Relaxed point defects in ScNb2Tc2 (I4/mmm)

Each is one defect in a periodic cell, named by the atoms that it adds and removes. Nearby atoms may have rearranged, and its site needn't be the most stable one. Unless it was free, the lattice is the bulk crystal's, which may come from another functional.

One Sc vacancy (Nb20Sc9Tc20), relaxed in r2SCAN:
49
Lattice="1.6047 -4.8141 8.1952 0 0 16.3905 -9.6282 -3.2094 0" pbc="T T T"
Tc -4.802 -1.607 1.76
Tc -1.543 -1.547 1.766
Nb -9.62 -3.215 3.194
Nb -6.422 -3.226 3.164
Nb -8.019 -4.843 5.032
Nb -4.805 -4.824 5.027
Nb -4.816 -1.605 5.014
Nb -1.608 -1.603 5.019
Tc -6.416 -3.226 6.425
Tc -3.18 -3.226 6.432
Tc 0.061 -3.271 6.552
Tc -7.977 -7.982 8.229
Sc -1.518 -4.854 8.186
Sc -8.015 -4.803 8.216
Sc -4.791 -4.816 8.207
Sc -4.821 -1.61 8.205
Sc -1.599 -1.585 8.206
Tc -6.476 -6.483 9.888
Tc 0.046 -3.244 9.91
Tc -6.417 -3.23 9.988
Tc -3.199 -3.221 9.963
Nb -8.04 -4.829 11.405
Nb -4.808 -4.82 11.373
Nb -1.601 -4.793 11.367
Nb -4.808 -1.608 11.384
Nb -1.606 -1.598 11.354
Nb -6.425 -6.438 13.209
Nb -6.434 -3.223 13.237
Nb -3.203 -3.196 13.262
Nb -0.02 -3.199 13.251
Nb -0.03 -0.035 13.326
Tc -4.812 -4.816 14.62
Tc -1.603 -4.817 14.621
Tc 1.589 -4.797 14.632
Tc -4.823 -1.608 14.63
Tc -8.085 -4.758 14.745
Sc -6.43 -6.432 16.41
Sc -6.405 -3.217 16.406
Sc -3.209 -3.211 16.4
Sc -0.041 -3.126 16.391
Tc -8.058 -4.781 18.11
Tc -4.815 -4.82 18.163
Tc -1.609 -4.784 18.166
Tc 1.602 -4.802 18.177
Nb -6.421 -6.438 19.604
Nb -3.213 -3.208 19.574
Nb 0.008 -3.222 19.603
Nb -1.598 -4.83 21.464
Tc -6.464 -6.468 22.912

One Nb vacancy (Nb19Sc10Tc20), relaxed in r2SCAN:
49
Lattice="1.6047 -4.8141 8.1952 0 0 16.3905 -9.6282 -3.2094 0" pbc="T T T"
Sc -0.025 -0.027 0.047
Tc -4.824 -1.61 1.762
Nb -6.423 -3.213 3.181
Nb -8.049 -4.812 5.019
Nb -4.826 -4.827 5.015
Nb -4.8 -1.608 5.003
Nb -1.591 -1.591 5.016
Tc -6.43 -3.215 6.417
Tc -3.211 -3.218 6.411
Tc 0 -3.22 6.424
Sc -8.014 -4.829 8.194
Sc -4.811 -4.812 8.184
Sc -1.603 -4.818 8.171
Sc -1.603 -1.606 8.186
Tc -6.446 -6.443 9.978
Tc -6.419 -3.218 9.966
Tc -3.178 -3.231 9.957
Tc 0.047 -3.239 10.009
Nb -1.571 -4.852 11.316
Tc -8.019 -8.017 11.439
Nb -8.021 -4.818 11.377
Nb -4.81 -4.826 11.368
Nb -4.817 -1.61 11.365
Nb -1.601 -1.612 11.368
Nb -6.436 -6.444 13.2
Nb -9.625 -3.209 13.213
Nb -6.417 -3.221 13.226
Nb -3.214 -3.212 13.198
Nb 0.016 -3.239 13.196
Tc -8.033 -4.83 14.629
Tc -4.803 -4.811 14.615
Tc -1.6 -4.806 14.603
Tc 1.6 -4.814 14.639
Tc -4.813 -1.606 14.615
Tc -1.606 -1.606 14.551
Sc -6.421 -6.426 16.381
Sc -3.214 -6.415 16.373
Sc -6.428 -3.212 16.385
Sc -3.2 -3.193 16.382
Sc -0.004 -3.206 16.376
Tc -8.055 -4.769 18.21
Tc -4.814 -4.804 18.163
Tc -1.603 -4.817 18.15
Tc 1.592 -4.796 18.161
Nb -3.214 -3.217 19.517
Nb -0.035 -3.176 19.52
Nb -6.436 -6.417 19.575
Nb -1.618 -4.793 21.384
Tc -6.437 -6.435 22.828

One Tc vacancy (Nb20Sc10Tc19), relaxed in r2SCAN:
49
Lattice="1.6047 -4.8141 8.1952 0 0 16.3905 -9.6282 -3.2094 0" pbc="T T T"
Sc 0 0 0.026
Tc -4.814 -1.605 1.795
Tc -1.605 -1.614 1.793
Nb -6.432 -3.208 3.201
Nb 0 0 3.168
Nb -4.82 -4.812 5.034
Nb -4.814 -1.605 5.034
Nb -8.036 -4.798 5.093
Nb -1.594 -1.594 5.088
Tc -6.414 -3.207 6.447
Tc -3.191 -3.196 6.437
Tc 0.003 -3.212 6.454
Sc -8.031 -4.803 8.233
Sc -4.815 -4.817 8.22
Sc -1.611 -4.811 8.222
Sc -4.814 -1.605 8.219
Sc -1.595 -1.594 8.227
Tc -6.418 -6.409 9.988
Tc -6.425 -3.212 9.983
Tc -3.2 -3.203 9.978
Tc -0.003 -3.196 9.993
Tc 0 0 10.059
Nb -8.017 -4.832 11.411
Nb -4.81 -4.811 11.39
Nb -1.592 -4.815 11.397
Nb -4.814 -1.605 11.378
Nb -1.613 -1.609 11.404
Nb -6.416 -3.214 13.233
Nb -3.203 -3.211 13.23
Nb 0 0 13.241
Nb -6.429 -6.43 13.283
Nb 0.013 -3.225 13.289
Tc -8.027 -4.811 14.649
Tc -4.832 -4.828 14.632
Tc -1.61 -4.816 14.642
Tc -4.814 -1.605 14.629
Tc -1.592 -1.622 14.64
Sc -6.429 -6.429 16.423
Sc -6.413 -3.212 16.418
Sc -3.209 -3.206 16.415
Sc 0.008 -3.22 16.428
Tc -8.02 -4.827 18.188
Tc -4.823 -4.821 18.174
Tc -1.599 -4.812 18.179
Nb -6.411 -6.415 19.599
Nb -3.214 -3.212 19.585
Nb -0.007 -3.192 19.606
Nb -1.607 -4.809 21.428
Tc -6.432 -6.401 22.835
